Relaxed surfaces of Ba3Ge2Sn4 (C2/m)

Miller indices refer to the conventional cell with roughly a = 7.9 Å, b = 13.7 Å, c = 5.6 Å, beta = 90.3°. A slab's termination, or an adsorbate's site, needn't be the most stable one. Unless it was free, the lattice is the bulk crystal's, which may come from another functional.

A (201) slab (12 Ba, 8 Ge and 16 Sn atoms), relaxed in r2SCAN:
36
Lattice="9.6486 0 0 0.0119 9.6486 0 0 0 26.0698" pbc="T T F"
Sn 3.47 3.174 7.829
Sn 6.483 6.183 7.829
Ge 9.617 0.031 8.096
Ba 6.247 0.239 8.153
Ba 9.414 3.402 8.153
Ba 2.994 6.663 8.346
Sn 2.632 0.471 8.404
Sn 9.186 7.017 8.404
Ge 6.039 3.614 8.684
Ge 6.52 3.132 11.219
Sn 0.276 6.29 11.234
Sn 3.37 9.38 11.234
Ba 3.165 3.309 11.376
Ba 6.348 6.488 11.376
Ba 9.582 0.067 11.485
Sn 6.161 0.405 11.634
Sn 9.248 3.488 11.634
Ge 3.002 6.655 11.758
Ge 3.42 6.237 14.312
Sn 0.249 2.839 14.436
Sn 6.822 9.404 14.436
Ba 6.476 3.177 14.585
Ba 0.073 6.404 14.694
Ba 3.256 9.583 14.694
Sn 3.051 3.512 14.836
Sn 6.145 6.602 14.836
Ge 9.538 0.111 14.851
Ge 0.382 9.278 17.386
Sn 3.777 2.772 17.666
Sn 6.884 5.875 17.666
Ba 3.427 6.229 17.724
Ba 0.163 3.005 17.917
Ba 6.656 9.49 17.917
Ge 6.441 3.212 17.974
Sn 2.94 0.07 18.241
Sn 9.587 6.709 18.241

A (13-1) slab (12 Ba, 8 Ge and 16 Sn atoms), relaxed in r2SCAN:
36
Lattice="9.6486 0 0 0.0116 9.6678 0 0 0 26.123" pbc="T T F"
Sn 3.462 3.289 7.832
Sn 0.099 6.491 7.835
Ge 6.449 0.16 8.109
Ba 6.264 6.236 8.168
Ba 9.405 2.996 8.26
Ba 3.074 9.464 8.29
Sn 9.102 9.231 8.424
Ge 6.037 2.645 8.501
Sn 2.815 5.993 8.637
Sn 6.607 3.372 11.162
Sn 0.293 0.131 11.256
Ge 3.326 6.68 11.34
Ba 3.18 3.136 11.398
Ba 9.611 6.37 11.459
Ba 6.377 9.606 11.45
Ge 3.018 9.28 11.626
Sn 6.048 6.19 11.659
Sn 9.418 2.953 11.816
Sn 3.471 0.251 14.307
Ge 0.234 3.591 14.497
Sn 6.852 6.681 14.464
Ba 0.06 0.067 14.725
Ba 6.523 3.265 14.673
Ba 3.289 6.501 14.664
Ge 9.574 6.191 14.783
Sn 2.946 3.072 14.867
Sn 6.294 9.5 14.961
Sn 0.437 6.878 17.486
Ge 6.852 0.559 17.623
Sn 3.798 3.64 17.699
Ba 0.178 3.407 17.833
Ba 3.484 0.207 17.863
Ge 6.439 3.043 18.015
Ba 6.636 6.635 17.955
Sn 3.152 6.38 18.288
Sn 9.438 9.582 18.291

A (131) slab (12 Ba, 8 Ge and 16 Sn atoms), relaxed in r2SCAN:
36
Lattice="9.6624 0 0 0.0022 9.6404 0 0 0 27.3166" pbc="T T F"
Sn 6.812 6.042 7.958
Sn 0.573 9.288 8.077
Ge 3.415 2.778 8.395
Ba 6.247 0.228 8.761
Ba 9.579 3.365 8.825
Ba 2.939 6.487 8.858
Sn 5.556 3.967 9.509
Sn 8.888 7.195 9.612
Ge 2.342 0.945 9.746
Sn 3.961 8.884 11.141
Sn 7.301 2.496 11.294
Ge 0.717 5.507 11.256
Ba 6.443 6.45 12.006
Ba 9.596 9.63 12.02
Ba 3.187 3.258 12.051
Sn 2.269 7.194 12.827
Ge 8.797 4.216 12.892
Sn 5.652 0.767 12.983
Sn 0.754 2.441 14.334
Ge 7.273 8.633 14.424
Sn 4.139 5.654 14.489
Ba 6.474 3.218 15.297
Ba 9.627 6.399 15.311
Ba 3.221 9.591 15.266
Sn 8.767 0.712 16.022
Ge 5.692 7.342 16.06
Sn 2.447 3.965 16.176
Ge 4.064 2.263 17.57
Sn 7.182 5.654 17.704
Sn 0.852 8.882 17.808
Ba 3.469 6.362 18.459
Ba 6.491 9.484 18.492
Ba 0.159 2.981 18.555
Ge 2.991 0.43 18.921
Sn 5.835 3.561 19.24
Sn 9.259 6.807 19.358

A (20-1) slab (12 Ba, 8 Ge and 16 Sn atoms), relaxed in r2SCAN:
36
Lattice="9.6624 0 0 -0.0156 9.6624 0 0 0 27.3995" pbc="T T F"
Sn 6.091 0.613 8.122
Sn 9.043 3.571 8.122
Ge 3.055 6.596 8.409
Ba 0.072 9.575 8.74
Ba 3.442 3.063 8.924
Ba 6.59 6.215 8.924
Sn 0.824 5.661 9.529
Sn 3.988 8.829 9.529
Ge 7.256 2.403 9.893
Ge 5.664 3.992 11.173
Sn 2.312 0.696 11.327
Sn 8.955 7.349 11.327
Ba 0.005 3.189 12.052
Ba 3.218 6.434 12.077
Ba 6.457 9.652 12.052
Sn 4.125 2.42 12.868
Sn 7.233 5.533 12.868
Ge 0.824 8.824 13.116
Ge 8.821 0.84 14.283
Sn 2.412 4.131 14.531
Sn 5.519 7.244 14.531
Ba 3.187 0.013 15.347
Ba 6.426 3.231 15.323
Ba 9.639 6.475 15.347
Sn 0.69 2.315 16.072
Sn 7.333 8.969 16.072
Ge 3.98 5.673 16.226
Ge 2.389 7.262 17.507
Sn 5.657 0.836 17.87
Sn 8.82 4.004 17.87
Ba 3.055 3.449 18.476
Ba 6.202 6.602 18.476
Ba 9.572 0.09 18.659
Ge 6.589 3.068 18.99
Sn 0.601 6.094 19.278
Sn 3.554 9.051 19.278
